Relaxed structures from a DFT study of these cases:
- an In vacancy with added H near the interface of amorphous HfO2 on amorphous In2O3
- an In vacancy near the interface of amorphous HfO2 on amorphous In2O3

They can include metastable forms and reference structures, such as a clean host or a free molecule. Learned potentials proposed many of the starting structures, and made any amorphous part.

A periodic cell (HHf40In51O158, charge -2), relaxed in r2SCAN:
250
Lattice="11 0 0 0 11 0 0 0 26.2338" pbc="T T T"
O 10.877 9.516 0.012
O 9.521 7.153 0.222
Hf 7.706 8.199 0.201
O 5.878 9.499 0.18
Hf 5.573 5.529 0.348
O 0.04 4.622 0.411
In 9.857 0.28 0.607
O 1.08 0.846 0.565
In 1.839 5.774 0.588
O 3.922 6.534 0.588
O 7.742 0.875 0.72
O 2.736 3.731 0.997
O 2.854 9.685 1.114
In 5.74 0.359 1.367
In 0.78 2.973 1.462
O 3.79 1.306 1.591
In 4.427 8.36 1.571
O 6.517 7.239 1.665
O 8.678 9.319 1.669
O 9.906 2.025 1.865
In 10.723 8.332 1.92
In 7.936 2.948 2.069
O 5.628 4.605 2.099
O 1.531 7.286 2.103
In 2.141 0.166 2.45
O 6.119 2.01 2.619
In 4.187 3.103 2.708
O 1.052 4.793 2.928
O 8.31 4.85 2.922
O 5.554 9.971 3.014
O 0.222 10.181 3.045
O 1.393 1.973 3.278
In 7.47 9.132 3.325
In 6.514 5.94 3.473
O 4.327 7.426 3.486
In 10.183 5.313 3.698
In 2.384 6.431 3.819
O 10.067 7.433 3.76
In 10.277 1.421 3.883
O 8.25 2.096 4.08
O 3.53 4.535 4.181
In 6.373 1.013 4.546
O 2.699 10.546 4.461
O 4.347 2.048 4.612
O 7.221 7.552 4.556
O 10.449 3.395 4.678
In 1.592 3.627 4.709
O 7.946 10.504 4.782
In 4.288 9.037 4.917
In 0.838 9.602 5.041
O 2.286 8.045 5.272
O 6.525 4.928 5.381
O 10.701 0.444 5.634
In 8.394 3.539 5.644
O 1.326 5.555 5.678
In 9.038 7.454 5.664
In 4.878 3.648 5.848
O 9.389 5.441 5.848
O 5.13 10.793 5.918
In 3.215 0.854 6.098
O 6.721 2.324 6.269
O 1.869 2.509 6.413
O 10.392 8.888 6.44
In 8.974 10.497 6.594
O 4.743 7.912 6.653
In 2.771 6.706 6.964
In 6.149 6.266 7.082
O 4.288 5.122 7.194
O 7.726 7.73 7.281
O 9.681 3.013 7.355
In 10.859 4.898 7.375
In 0.363 1.535 7.499
O 4.265 2.235 7.522
O 1.828 10.847 7.522
In 5.958 0.981 7.739
O 7.372 10.402 7.931
O 10.059 0.131 8.327
O 1.817 5.027 8.253
O 10.605 6.727 8.372
In 5.707 9.009 8.37
O 7.576 5.147 8.515
O 2.013 7.861 8.496
In 0.428 9.222 8.516
In 3.162 3.571 8.645
O 4.587 10.681 8.75
In 8.702 7.04 8.994
O 5.673 7.088 9.032
O 1.602 2.119 9.303
In 8.578 3.324 9.253
O 7.035 1.73 9.35
In 2.776 0.276 9.54
O 10.415 4.303 9.65
O 9.591 8.97 9.681
In 1.315 6.253 9.829
In 8.511 10.966 9.869
O 4.524 4.152 10.165
In 6.287 5.56 10.245
O 1.436 9.942 10.387
O 6.67 9.652 10.485
O 9.416 1.794 10.711
H 7.038 8.757 10.659
In 5.601 2.407 10.847
In 0.329 2.869 10.936
O 7.298 3.832 10.963
O 7.964 7.134 10.986
O 3.785 1.364 11.103
O 2.984 6.993 11.078
O 1.7 4.568 11.423
O 0.302 7.092 11.441
In 9.678 8.364 11.703
In 1.924 8.575 11.87
In 3.694 5.304 12.003
O 8.7 10.221 12.115
O 5.717 5.831 12.197
O 6.638 1.325 12.273
In 8.297 2.753 12.409
In 6.614 10.362 12.608
O 0.996 1.739 12.726
O 10.166 3.752 12.742
In 0.221 5.484 12.825
In 3.014 2.13 12.905
In 7.26 6.904 13.013
O 4.407 3.603 13.121
O 0.189 9.185 13.199
O 9.36 7.064 13.424
O 5.97 8.604 13.362
O 3.144 9.068 13.47
In 9.937 10.791 13.715
O 9.205 1.692 13.982
O 7.103 3.503 14.11
O 1.468 4.084 14.219
O 4.003 6.08 14.235
O 3.602 0.929 14.499
Hf 0.109 2.657 14.526
O 0.823 6.537 14.531
In 2.074 10.412 14.654
Hf 5.396 4.421 14.775
O 6.855 6.035 14.829
Hf 4.441 8.129 14.8
O 8.917 9.368 14.988
O 0.398 0.564 15.092
Hf 10.39 7.887 15.062
O 6.865 0.48 15.2
Hf 2.374 5.511 15.485
Hf 7.852 2.314 15.569
O 9.679 3.739 15.593
O 1.006 8.907 15.736
O 3.537 3.892 15.899
O 5.984 8.375 16.033
O 3.699 9.787 16.016
Hf 4.873 0.691 16.121
O 5.826 2.7 16.25
O 3.215 7.244 16.294
O 9.279 6.634 16.359
O 9.131 1.034 16.529
O 0.909 2.475 16.518
Hf 7.098 6.924 16.636
Hf 8.082 10.301 16.623
O 5.603 5.429 16.786
Hf 9.384 4.766 17.25
O 1.674 5.113 17.342
Hf 2.243 8.661 17.323
O 10.093 9.888 17.332
Hf 0.044 0.791 17.415
O 7.983 3.322 17.433
O 6.04 10.645 17.415
O 3.642 1.245 17.59
Hf 2.526 3.16 17.609
O 7.95 8.524 17.824
O 1.578 10.522 17.872
Hf 6.181 4.046 18.013
O 0.657 7.546 18.097
O 7.63 5.661 18.296
O 4.348 3.484 18.566
O 10.576 4.497 18.777
O 8.144 10.79 18.785
O 1.471 1.748 18.943
Hf 10.012 8.608 18.869
O 10.061 1.62 19.05
Hf 6.464 9.757 19.123
O 3.185 9.095 19.151
Hf 1.186 5.877 19.335
O 5.834 7.846 19.31
Hf 2.905 0.233 19.35
O 2.088 3.961 19.623
O 3.123 6.301 19.578
O 9.019 7.217 19.937
O 4.912 10.808 19.934
Hf 0.209 2.992 20.125
O 6.074 4.527 20.111
Hf 7.114 6.449 20.243
O 10.359 9.966 20.276
Hf 8.871 0.692 20.416
Hf 4.04 3.728 20.528
Hf 3.997 7.728 20.475
O 7.138 1.879 20.638
O 0.451 7.536 20.582
O 3.617 1.771 20.806
O 7.114 10.267 21.084
O 0.264 4.997 21.169
O 1.877 10.808 21.175
O 9.545 2.561 21.335
O 8.401 5.175 21.315
O 5.448 6.758 21.515
Hf 5.592 0.832 21.577
Hf 0.815 9.173 21.741
Hf 9.867 6.583 21.834
Hf 7.398 3.55 21.859
O 1.065 2.551 21.986
O 3.161 4.785 21.993
O 7.782 7.631 22.016
O 2.744 8.123 22.001
O 5.316 2.908 22.192
O 9.262 0.197 22.384
O 9.99 8.582 22.64
O 4.21 10.964 22.731
Hf 2.438 1.118 22.816
Hf 8.024 9.614 22.871
Hf 1.284 4.506 23.021
O 6.419 4.85 23.199
O 0.65 6.535 23.181
Hf 10.196 1.854 23.272
Hf 6.451 6.867 23.393
O 6.743 0.374 23.519
O 8.168 2.812 23.515
Hf 4.405 4.441 23.629
O 6.143 8.887 23.628
O 0.769 0.651 23.763
O 2.958 2.865 23.831
O 1.148 9.096 23.809
O 9.219 6.329 23.89
O 10.713 3.731 24
O 4.53 6.488 23.968
Hf 2.607 7.36 23.975
O 2.471 5.282 24.513
Hf 5.016 10.345 24.541
Hf 10.465 7.928 24.675
O 8.58 9.066 24.795
O 3.106 0.463 24.871
O 3.522 8.953 24.864
O 9.361 1.182 25.016
Hf 7.431 1.82 25.124
In 9.413 4.855 25.396
O 6.881 6.597 25.423
O 4.965 3.94 25.515
O 5.47 1.181 25.586
O 1.297 7.444 25.6
Hf 1.814 10.075 25.604
In 3.525 2.271 25.888
O 7.851 3.639 26.193

A periodic cell (HHf40In51O158, charge -2), relaxed in r2SCAN:
250
Lattice="11 0 0 0 11 0 0 0 26.2338" pbc="T T T"
O 10.885 9.528 0.01
O 9.527 7.17 0.225
Hf 7.707 8.231 0.189
O 5.893 9.515 0.171
Hf 5.552 5.546 0.344
O 0.045 4.643 0.399
In 9.863 0.29 0.606
O 1.087 0.857 0.568
In 1.836 5.799 0.594
O 3.919 6.568 0.629
O 7.748 0.897 0.723
O 2.737 3.749 1.006
O 2.865 9.687 1.123
In 5.748 0.378 1.358
In 0.778 2.99 1.447
O 3.791 1.315 1.589
In 4.456 8.394 1.608
O 6.543 7.299 1.72
O 8.684 9.342 1.657
O 9.908 2.05 1.853
In 10.695 8.341 1.922
In 7.938 2.97 2.062
O 5.623 4.639 2.102
O 1.501 7.299 2.129
In 2.144 0.171 2.451
O 6.115 2.04 2.611
In 4.186 3.123 2.695
O 1.028 4.808 2.931
O 8.296 4.857 2.972
O 5.572 9.981 2.989
O 0.217 10.187 3.033
O 1.381 1.982 3.27
In 7.476 9.092 3.311
In 6.501 5.965 3.491
O 4.337 7.434 3.524
In 10.173 5.364 3.732
In 2.39 6.434 3.816
O 9.988 7.479 3.787
In 10.281 1.449 3.868
O 8.255 2.094 4.062
O 3.517 4.549 4.186
In 6.365 0.992 4.504
O 2.684 10.511 4.455
O 4.305 2.046 4.583
O 7.16 7.581 4.645
O 10.432 3.43 4.7
In 1.583 3.627 4.689
O 7.971 10.511 4.712
In 4.297 9.005 4.989
In 0.818 9.57 5.011
O 2.286 8.027 5.302
O 6.48 4.928 5.378
O 10.748 0.466 5.61
In 8.354 3.546 5.607
O 1.284 5.553 5.666
In 4.846 3.623 5.841
In 8.957 7.485 5.752
O 9.308 5.469 5.864
O 5.119 10.792 5.862
In 3.193 0.843 6.065
O 6.68 2.327 6.213
O 1.854 2.51 6.395
O 10.347 8.9 6.427
In 9.02 10.592 6.516
O 4.745 7.881 6.754
In 2.731 6.683 6.979
In 6.09 6.224 7.075
O 4.271 5.106 7.213
O 9.646 3.004 7.34
In 10.852 4.857 7.302
In 0.382 1.542 7.518
O 4.236 2.22 7.507
O 7.565 7.723 7.464
O 1.831 10.842 7.511
In 5.939 0.968 7.693
O 7.424 10.476 7.783
O 1.802 4.987 8.231
O 10.098 0.111 8.318
O 10.575 6.675 8.282
O 7.445 5.191 8.535
O 1.964 7.816 8.517
In 5.898 9.021 8.462
In 0.444 9.246 8.516
In 3.169 3.557 8.674
O 4.585 10.623 8.655
In 8.746 7 9.053
In 8.568 3.305 9.242
O 7.011 1.78 9.268
O 1.609 2.11 9.312
O 5.317 7.122 9.337
In 2.815 0.254 9.502
O 10.401 4.303 9.64
O 9.651 8.909 9.677
In 1.235 6.182 9.812
H 4.435 7.193 9.795
In 8.521 10.928 9.815
O 4.534 4.127 10.187
In 6.339 5.512 10.338
O 6.809 9.733 10.268
O 1.478 9.935 10.372
O 9.412 1.763 10.676
In 5.627 2.355 10.819
In 0.316 2.859 10.945
O 7.322 3.772 10.967
O 8.051 6.903 11.013
O 3.067 6.971 10.965
O 3.812 1.316 11.073
O 1.678 4.591 11.41
O 0.338 7.086 11.451
In 9.677 8.345 11.709
In 1.948 8.538 11.823
In 3.678 5.276 12.011
O 8.712 10.172 12.123
O 6.621 1.243 12.261
O 5.725 5.76 12.274
In 6.562 10.213 12.256
In 8.286 2.666 12.41
O 1.024 1.75 12.717
O 10.155 3.722 12.721
In 3.052 2.063 12.884
In 0.18 5.473 12.856
In 7.274 6.898 13.028
O 4.382 3.581 13.129
O 0.205 9.187 13.211
O 5.949 8.568 13.293
O 9.383 7.054 13.433
O 3.143 9.045 13.427
In 9.893 10.756 13.743
O 9.214 1.677 13.996
O 7.098 3.461 14.089
O 1.44 4.102 14.223
O 3.993 6.079 14.217
O 3.597 0.896 14.501
Hf 0.118 2.639 14.522
O 0.84 6.55 14.527
In 2.053 10.38 14.614
Hf 5.412 4.415 14.751
O 6.915 5.997 14.837
Hf 4.444 8.128 14.775
O 8.92 9.347 15.039
O 0.401 0.55 15.079
Hf 10.409 7.887 15.075
O 6.882 0.526 15.315
Hf 2.379 5.508 15.483
Hf 7.865 2.328 15.59
O 9.693 3.747 15.594
O 1.01 8.908 15.757
O 3.536 3.889 15.892
O 6.011 8.364 15.97
O 3.697 9.772 15.988
Hf 4.881 0.676 16.118
O 5.83 2.74 16.252
O 3.23 7.24 16.283
O 9.303 6.644 16.383
O 9.165 1.044 16.53
O 0.927 2.467 16.507
Hf 7.115 6.932 16.628
Hf 8.08 10.323 16.651
O 5.602 5.455 16.773
Hf 9.396 4.768 17.255
O 1.685 5.112 17.347
Hf 2.275 8.664 17.32
Hf 0.061 0.788 17.416
O 10.093 9.902 17.373
O 5.976 10.567 17.418
O 7.991 3.332 17.45
O 3.66 1.248 17.593
Hf 2.538 3.159 17.602
O 7.948 8.536 17.854
O 1.597 10.518 17.879
Hf 6.176 4.065 17.996
O 0.688 7.544 18.103
O 7.631 5.67 18.292
O 4.351 3.499 18.568
O 10.586 4.497 18.783
O 8.089 10.864 18.768
O 1.484 1.751 18.941
Hf 10.037 8.587 18.873
O 10.079 1.613 19.056
Hf 6.458 9.756 19.132
O 3.204 9.089 19.159
Hf 1.2 5.875 19.337
O 5.833 7.84 19.328
Hf 2.917 0.237 19.35
O 2.092 3.961 19.63
O 3.141 6.285 19.595
O 9.041 7.192 19.936
O 4.913 10.816 19.948
Hf 0.219 2.992 20.127
O 6.08 4.536 20.112
Hf 7.123 6.45 20.239
O 10.336 9.957 20.279
Hf 8.869 0.703 20.41
Hf 4.043 3.744 20.528
Hf 4.006 7.72 20.488
O 0.463 7.545 20.587
O 7.14 1.891 20.654
O 3.624 1.784 20.81
O 7.121 10.279 21.088
O 0.271 5.006 21.177
O 1.877 10.815 21.174
O 9.55 2.567 21.333
O 8.399 5.183 21.335
O 5.458 6.751 21.536
Hf 5.594 0.845 21.579
Hf 0.816 9.184 21.744
Hf 9.872 6.588 21.838
Hf 7.397 3.559 21.866
O 1.07 2.559 21.993
O 3.165 4.796 22.005
O 7.788 7.647 22.006
O 2.748 8.122 22.01
O 5.316 2.924 22.201
O 9.268 0.206 22.382
O 9.996 8.588 22.645
O 4.214 10.972 22.735
Hf 2.442 1.125 22.819
Hf 8.032 9.623 22.865
Hf 1.287 4.514 23.029
O 6.43 4.848 23.232
O 0.638 6.538 23.205
Hf 10.201 1.859 23.267
Hf 6.477 6.866 23.398
O 6.75 0.38 23.523
O 8.177 2.818 23.517
Hf 4.41 4.449 23.635
O 6.158 8.887 23.636
O 0.772 0.656 23.759
O 2.957 2.873 23.841
O 1.157 9.102 23.809
O 9.191 6.348 23.894
O 10.713 3.739 24.002
O 4.55 6.491 23.997
Hf 2.62 7.368 23.979
O 2.476 5.295 24.523
Hf 5.024 10.352 24.539
Hf 10.472 7.941 24.679
O 8.595 9.086 24.796
O 3.108 0.463 24.875
O 3.534 8.957 24.865
O 9.367 1.189 25.016
Hf 7.437 1.826 25.12
In 9.412 4.864 25.386
O 4.953 3.954 25.532
O 6.876 6.617 25.454
O 5.472 1.196 25.583
O 1.313 7.471 25.609
Hf 1.825 10.068 25.612
In 3.518 2.274 25.89
O 7.855 3.652 26.193

A periodic cell (HHf40In51O158, charge -2), relaxed in r2SCAN:
250
Lattice="11 0 0 0 11 0 0 0 26.2338" pbc="T T T"
O 10.878 9.528 0.013
O 9.521 7.162 0.219
Hf 7.701 8.222 0.2
O 5.887 9.514 0.166
O 0.042 4.64 0.412
Hf 5.558 5.554 0.352
In 9.858 0.292 0.611
O 1.08 0.86 0.566
In 1.833 5.797 0.612
O 3.914 6.564 0.604
O 7.744 0.883 0.718
O 2.734 3.75 1.001
O 2.858 9.7 1.116
In 5.741 0.376 1.36
In 0.778 2.989 1.461
O 3.789 1.322 1.589
In 4.435 8.386 1.596
O 6.518 7.271 1.681
O 8.682 9.329 1.664
O 9.902 2.046 1.858
In 10.713 8.346 1.929
In 7.936 2.983 2.068
O 5.624 4.631 2.101
O 1.523 7.31 2.125
In 2.142 0.179 2.452
O 6.118 2.035 2.603
In 4.182 3.127 2.703
O 1.047 4.816 2.932
O 8.303 4.887 2.921
O 5.556 9.971 2.982
O 0.219 10.196 3.038
O 1.389 1.987 3.276
In 7.471 9.13 3.319
In 6.5 5.968 3.484
O 4.333 7.433 3.505
In 10.176 5.338 3.707
In 2.385 6.443 3.834
O 10.039 7.458 3.776
In 10.27 1.444 3.876
O 8.25 2.135 4.069
O 3.525 4.555 4.182
In 6.378 1.03 4.513
O 2.695 10.538 4.452
O 4.327 2.067 4.594
O 7.199 7.581 4.593
O 10.45 3.417 4.678
In 1.592 3.637 4.708
O 7.983 10.546 4.713
In 4.292 9.028 4.954
In 0.836 9.595 5.027
O 2.278 8.046 5.291
O 6.511 4.948 5.381
O 10.724 0.46 5.618
In 8.38 3.556 5.647
O 1.329 5.556 5.698
In 9.011 7.463 5.702
In 4.877 3.645 5.846
O 9.377 5.452 5.852
O 5.131 10.815 5.852
In 3.206 0.857 6.073
O 6.702 2.336 6.238
O 1.867 2.516 6.415
O 10.385 8.891 6.432
In 9.004 10.535 6.538
O 4.724 7.898 6.678
In 2.784 6.711 6.99
In 6.114 6.289 7.066
O 4.284 5.093 7.214
O 9.684 2.998 7.34
In 10.87 4.881 7.354
O 7.703 7.707 7.352
In 0.371 1.53 7.506
O 4.259 2.212 7.52
O 1.822 10.833 7.498
In 5.945 0.936 7.677
O 7.399 10.424 7.813
O 10.081 0.102 8.322
O 1.814 5.011 8.271
O 10.605 6.693 8.365
O 7.57 5.104 8.491
O 2.004 7.841 8.532
In 5.837 8.997 8.547
In 0.421 9.205 8.51
In 3.163 3.556 8.636
O 4.569 10.631 8.667
In 8.717 6.994 9.035
O 5.57 7.031 9.051
In 8.57 3.296 9.237
O 7.017 1.773 9.26
O 1.608 2.095 9.312
In 2.78 0.23 9.495
O 10.39 4.268 9.65
O 9.61 8.916 9.677
In 1.302 6.234 9.84
In 8.499 10.911 9.808
O 4.508 4.12 10.21
In 6.281 5.51 10.161
O 6.77 9.768 10.311
O 1.447 9.918 10.391
O 9.383 1.75 10.695
In 5.609 2.296 10.77
In 0.31 2.845 10.937
O 7.227 3.789 11.012
O 8.028 6.888 11.033
O 3.798 1.287 11.08
O 3.024 6.951 11.13
O 1.634 4.566 11.416
O 0.315 7.09 11.458
In 9.669 8.344 11.693
In 1.925 8.553 11.877
In 3.595 5.217 12.031
O 8.692 10.153 12.155
O 6.589 1.244 12.276
O 5.82 5.614 12.271
In 6.548 10.21 12.294
In 8.273 2.639 12.394
H 6.228 4.726 12.354
O 1.022 1.754 12.729
O 10.131 3.716 12.733
In 0.15 5.477 12.848
In 3.059 2.043 12.882
In 7.332 6.933 13.054
O 4.364 3.597 13.162
O 0.195 9.185 13.236
O 5.924 8.502 13.251
O 9.406 7.05 13.446
O 3.152 9.083 13.46
In 9.883 10.755 13.754
O 9.194 1.677 14
O 7.051 3.478 14.087
O 1.427 4.112 14.229
O 4.004 6.07 14.216
O 3.593 0.915 14.525
Hf 0.108 2.646 14.519
O 0.832 6.557 14.528
In 2.053 10.403 14.649
O 6.873 6.009 14.832
Hf 4.435 8.123 14.782
Hf 5.366 4.395 14.857
O 8.902 9.339 15.041
O 0.384 0.557 15.089
Hf 10.416 7.903 15.091
O 6.865 0.532 15.315
Hf 2.356 5.519 15.487
Hf 7.855 2.335 15.583
O 9.675 3.748 15.591
O 1.02 8.916 15.767
O 3.522 3.899 15.909
O 6.019 8.381 15.953
O 3.701 9.78 16.016
Hf 4.872 0.669 16.141
O 5.82 2.747 16.276
O 3.223 7.244 16.281
O 9.285 6.643 16.375
O 9.147 1.051 16.535
O 0.916 2.474 16.513
Hf 7.111 6.942 16.635
Hf 8.069 10.325 16.654
O 5.602 5.456 16.802
Hf 9.39 4.771 17.255
O 1.664 5.118 17.343
Hf 2.275 8.668 17.338
Hf 0.048 0.795 17.421
O 10.088 9.902 17.361
O 5.984 10.577 17.433
O 7.986 3.334 17.45
O 3.651 1.259 17.608
Hf 2.52 3.163 17.623
O 7.941 8.535 17.847
O 1.588 10.523 17.884
Hf 6.186 4.067 18.035
O 0.674 7.552 18.1
O 7.633 5.675 18.3
O 4.346 3.514 18.572
O 10.577 4.503 18.784
O 8.102 10.846 18.777
O 1.473 1.756 18.947
Hf 10.031 8.603 18.88
O 10.067 1.624 19.057
Hf 6.457 9.757 19.148
O 3.199 9.102 19.167
Hf 1.186 5.885 19.342
O 5.827 7.844 19.32
Hf 2.91 0.242 19.365
O 2.085 3.97 19.63
O 3.124 6.308 19.579
O 9.03 7.214 19.94
O 4.912 10.818 19.956
Hf 0.208 3 20.134
O 6.077 4.541 20.123
Hf 7.12 6.461 20.25
O 10.342 9.972 20.281
Hf 8.865 0.708 20.418
Hf 4.039 3.74 20.536
Hf 3.997 7.726 20.492
O 7.135 1.897 20.647
O 0.455 7.553 20.583
O 3.614 1.786 20.812
O 7.123 10.285 21.093
O 0.265 5.011 21.175
O 1.872 10.82 21.18
O 9.543 2.573 21.338
O 8.401 5.186 21.327
O 5.452 6.763 21.529
Hf 5.596 0.847 21.592
Hf 9.868 6.593 21.843
Hf 0.814 9.187 21.752
Hf 7.397 3.564 21.869
O 1.064 2.565 21.993
O 3.162 4.803 21.997
O 7.783 7.648 22.011
O 2.74 8.13 22.011
O 5.313 2.924 22.201
O 9.265 0.211 22.386
O 9.991 8.594 22.645
O 4.207 10.977 22.736
Hf 2.439 1.132 22.825
Hf 8.029 9.629 22.875
Hf 1.284 4.519 23.031
O 6.422 4.86 23.214
O 0.642 6.545 23.194
Hf 10.196 1.867 23.276
Hf 6.464 6.877 23.402
O 6.744 0.387 23.52
O 8.17 2.82 23.519
Hf 4.406 4.458 23.637
O 6.147 8.898 23.626
O 0.768 0.662 23.765
O 2.954 2.881 23.836
O 1.149 9.107 23.815
O 9.202 6.346 23.891
O 10.71 3.748 24.004
O 4.54 6.502 23.984
Hf 2.61 7.372 23.987
O 2.475 5.297 24.517
Hf 5.018 10.355 24.544
Hf 10.466 7.943 24.683
O 8.584 9.082 24.798
O 3.105 0.477 24.875
O 3.524 8.967 24.866
O 9.364 1.194 25.018
Hf 7.433 1.833 25.13
In 9.412 4.879 25.403
O 6.88 6.611 25.436
O 4.96 3.959 25.525
O 5.47 1.199 25.583
O 1.299 7.458 25.609
Hf 1.815 10.088 25.611
In 3.523 2.285 25.892
O 7.855 3.652 26.192

A periodic cell (HHf40In51O158, charge +4), relaxed in HSE06:
250
Lattice="11 0 0 0 11 0 0 0 26.2338" pbc="T T T"
O 0.033 4.46 0.129
O 10.879 9.478 0.072
Hf 5.279 5.455 0.163
Hf 7.725 8.193 0.314
O 5.796 9.465 0.317
O 9.497 7.225 0.384
In 9.751 0.192 0.527
O 1.141 0.796 0.512
O 7.694 0.865 0.641
O 3.695 6.481 0.718
In 1.58 5.705 0.853
O 2.749 3.626 0.98
O 2.742 9.581 1.25
In 0.738 2.855 1.264
In 5.774 0.344 1.386
In 4.372 8.309 1.447
O 3.819 1.216 1.602
O 8.646 9.511 1.714
O 9.926 1.903 1.77
In 7.988 2.826 1.911
O 5.563 4.758 2.017
O 6.644 7.507 2.016
In 10.581 8.487 2.028
O 1.135 7.178 2.399
In 2.161 0.168 2.47
O 6.112 2.123 2.522
In 4.219 3.137 2.567
O 0.739 4.599 2.635
O 8.327 4.6 3.12
O 1.373 1.954 3.237
O 0.266 10.234 3.221
In 6.67 5.858 3.401
In 7.503 8.945 3.428
O 5.825 10.274 3.357
O 4.128 7.76 3.46
In 10.174 5.562 3.658
O 9.481 7.599 3.679
In 10.339 1.382 3.789
O 8.272 1.783 3.908
In 2.386 6.679 3.948
O 3.351 4.653 4.046
In 1.444 3.686 4.449
In 6.366 1.038 4.47
O 4.492 2.177 4.609
O 2.773 10.661 4.563
O 10.354 3.396 4.731
O 6.83 7.367 4.852
In 4.33 9.2 4.93
O 0.889 5.691 5.147
In 0.904 9.792 5.212
In 8.35 3.563 5.283
O 8.108 9.805 5.257
O 6.451 4.665 5.354
O 2.326 8.143 5.531
O 10.761 0.656 5.69
In 4.515 3.979 5.679
O 9.089 5.699 5.711
In 8.927 7.836 5.801
In 3.329 1.074 6.073
O 5.236 10.892 6.13
O 7.473 1.823 6.306
O 1.996 2.809 6.314
In 8.947 0.049 6.643
O 10.51 9.045 6.573
In 6.245 6.415 6.72
In 10.766 5.166 6.867
O 4.74 8.198 6.883
O 4.316 5.531 7.083
In 2.877 7.091 7.279
In 0.452 1.815 7.421
O 4.393 2.619 7.374
O 2.037 0.148 7.52
O 9.869 3.324 7.479
O 7.42 8.007 7.551
In 5.939 9.622 7.77
In 6.143 1.606 7.855
O 1.662 5.262 7.964
O 10.208 6.643 8.234
O 10.262 0.325 8.332
O 7.52 10.91 8.352
In 2.961 3.751 8.45
In 0.391 9.387 8.524
O 7.318 5.375 8.575
O 1.767 7.866 8.777
O 4.852 0.186 8.982
In 8.749 3.662 9.232
In 8.474 7.19 9.153
O 1.533 2.373 9.288
In 2.71 0.536 9.524
O 6.748 2.669 9.524
In 0.738 6.128 9.667
O 9.675 9.034 9.703
In 8.971 0.073 9.971
O 4.055 4.34 10.078
In 6.029 4.659 10.052
O 10.305 4.631 10.151
O 1.446 10.144 10.329
O 9.372 2.069 10.613
In 5.551 1.011 10.851
O 4.76 7.492 10.908
O 3.374 7.221 11.015
In 0.326 2.998 11.072
O 7.963 7.492 11.096
O 3.587 1.354 11.248
H 5.591 9.218 11.338
O 1.569 4.786 11.445
O 0.482 7.231 11.421
O 6.109 10.026 11.409
O 7.493 4.581 11.528
O 5.399 6.362 11.48
In 1.951 8.736 11.731
In 9.726 8.415 11.781
In 3.512 5.231 11.981
O 8.979 10.408 11.981
O 6.89 1.374 12.283
In 8.286 2.89 12.461
O 0.923 1.678 12.699
In 7.455 6.327 12.708
O 10.205 3.791 12.904
In 0.098 5.631 12.863
In 2.98 2.225 13.067
O 4.465 3.691 13.081
O 0.326 9.187 13.172
In 7.206 10.489 13.176
O 9.418 6.98 13.379
O 3.22 9.056 13.354
In 10.335 10.957 13.514
O 6.231 8.598 13.791
O 3.61 6.19 13.926
O 9.264 1.652 13.992
O 1.65 3.917 14.13
O 7.233 3.456 14.29
O 6.368 6.043 14.449
O 3.689 0.912 14.492
Hf 0.137 2.686 14.557
Hf 4.332 7.983 14.626
O 8.973 9.503 14.614
In 2.235 10.372 14.701
Hf 5.418 4.156 14.836
O 0.643 6.348 14.757
O 6.954 0.344 15.082
O 0.579 0.584 15.119
Hf 10.4 7.988 15.155
O 6.395 8.512 15.236
Hf 2.352 5.447 15.461
Hf 7.996 2.159 15.664
O 9.692 3.569 15.71
O 1.183 8.828 15.678
O 3.592 3.842 15.867
O 3.865 9.65 15.975
O 9.063 6.394 16.13
Hf 4.93 0.603 16.159
O 5.901 2.526 16.253
O 3.384 7.127 16.251
Hf 7.107 6.723 16.374
O 0.954 2.522 16.542
Hf 8.118 10.02 16.483
O 9.237 0.724 16.582
O 5.731 5.23 16.659
O 9.823 8.873 16.957
Hf 9.358 4.702 17.313
Hf 0.186 0.86 17.383
O 1.809 5.073 17.365
O 7.161 8.369 17.437
Hf 2.334 8.523 17.354
O 6.301 10.802 17.415
O 3.59 1.102 17.502
O 8.045 3.165 17.529
Hf 2.606 3.133 17.628
O 1.382 10.314 17.933
Hf 6.271 3.94 18.055
O 7.619 5.611 18.217
O 0.799 7.456 18.151
O 4.438 3.339 18.542
O 10.638 4.469 18.754
O 8.503 10.147 18.76
O 1.525 1.675 18.893
O 10.095 1.529 18.984
Hf 10.188 8.605 19.022
O 3.284 9.012 19.102
Hf 6.508 9.642 19.062
Hf 2.944 0.112 19.339
Hf 1.268 5.815 19.375
O 5.811 7.85 19.548
O 2.153 3.88 19.593
O 3.176 6.274 19.674
O 8.96 7.315 19.832
O 4.976 10.776 19.822
Hf 0.239 2.921 20.088
O 6.11 4.487 20.092
Hf 7.1 6.426 20.304
Hf 8.913 0.528 20.35
O 10.505 10.02 20.396
O 7.189 1.783 20.531
Hf 4.093 3.619 20.51
O 0.403 7.562 20.649
Hf 4.009 7.68 20.645
O 3.639 1.655 20.787
O 7.15 10.188 20.996
O 0.32 4.957 21.136
O 2.064 10.613 21.103
O 9.587 2.424 21.261
O 8.457 5.13 21.263
Hf 5.648 0.733 21.501
O 5.443 6.652 21.669
Hf 7.451 3.469 21.78
O 1.121 2.469 21.904
O 3.2 4.649 21.947
Hf 9.877 6.571 21.87
Hf 0.834 9.224 21.94
O 7.804 7.531 22.034
O 5.378 2.812 22.108
O 2.712 8.006 22.17
O 9.137 0.124 22.318
Hf 2.5 1.017 22.695
O 9.974 8.53 22.741
O 4.267 10.853 22.68
Hf 7.996 9.52 22.894
Hf 1.29 4.411 22.964
Hf 10.211 1.676 23.149
O 0.718 0.275 23.245
O 6.474 4.733 23.195
O 0.492 6.382 23.284
O 8.188 2.708 23.436
O 6.736 0.247 23.478
Hf 6.583 6.716 23.534
Hf 4.419 4.319 23.573
O 6.144 8.752 23.67
O 2.982 2.724 23.791
O 10.718 3.539 23.849
O 9.022 6.259 23.958
O 1.142 8.895 23.994
Hf 2.595 7.226 24.14
O 4.658 6.284 24.267
O 2.522 5.172 24.372
Hf 4.983 10.234 24.498
O 3.006 0.319 24.77
Hf 10.42 7.806 24.789
O 8.538 8.994 24.849
O 9.364 1.052 24.916
Hf 7.397 1.693 25.012
O 3.546 8.817 25.032
In 9.387 4.563 25.153
O 5.425 1.033 25.527
O 4.939 3.749 25.465
O 6.793 6.578 25.67
O 1.244 7.25 25.723
Hf 1.822 9.963 25.705
In 3.487 2.115 25.84
O 7.88 3.482 26.095
